Relaxed crystal structures

SrGeO4H2 (I-42d), relaxed in HSE06:
{"group": "I-42d", "cell": {"a": 7.334, "c": 6.748}, "sites": [["Sr", "4a", 0, 0, 0], ["Ge", "4b", 0, 0, 0.5], ["O", "16e", 0.088, 0.1708, 0.3444], ["H", "8d", 0.6732, 0.25, 0.125]]}

KNaGeO3 (Pna21), relaxed in HSE06:
{"group": "Pna2_1", "cell": {"a": 6.942, "b": 10.683, "c": 4.805}, "sites": [["K", "4a", 0.115, 0.2359, 0], ["Na", "4a", 0.1219, 0.9174, 0.0194], ["Ge", "4a", 0.1289, 0.5499, 0.9839], ["O", "4a", 0.0816, 0.5298, 0.6149], ["O", "4a", 0.1342, 0.7068, 0.0512], ["O", "4a", 0.1652, 0.9623, 0.5411]]}

Na2GeS3 (P21/c), relaxed in HSE06:
{"group": "P2_1/c", "cell": {"a": 6.938, "b": 15.515, "c": 5.82, "beta": 113.35}, "sites": [["Na", "4e", 0.0431, 0.1687, 0.0124], ["Na", "4e", 0.2861, 0.531, 0.1656], ["Ge", "4e", 0.4446, 0.1724, 0.6446], ["S", "4e", 0.1143, 0.1434, 0.5482], ["S", "4e", 0.3314, 0.5709, 0.6736], ["S", "4e", 0.4886, 0.6926, 0.2031]]}

SrGeO4H2 (Cc), relaxed in HSE06:
{"group": "Cc", "cell": {"a": 6.763, "b": 10.517, "c": 6.252, "beta": 122.58}, "sites": [["Sr", "4a", 0, 0.1123, 0], ["Ge", "4a", 0.0019, 0.382, 0.5054], ["O", "4a", 0.1051, 0.248, 0.4139], ["O", "4a", 0.2135, 0.4982, 0.6012], ["O", "4a", 0.2213, 0.0771, 0.7652], ["O", "4a", 0.479, 0.1719, 0.2643], ["H", "4a", 0.0713, 0.3926, 0.904], ["H", "4a", 0.152, 0.1804, 0.5478]]}
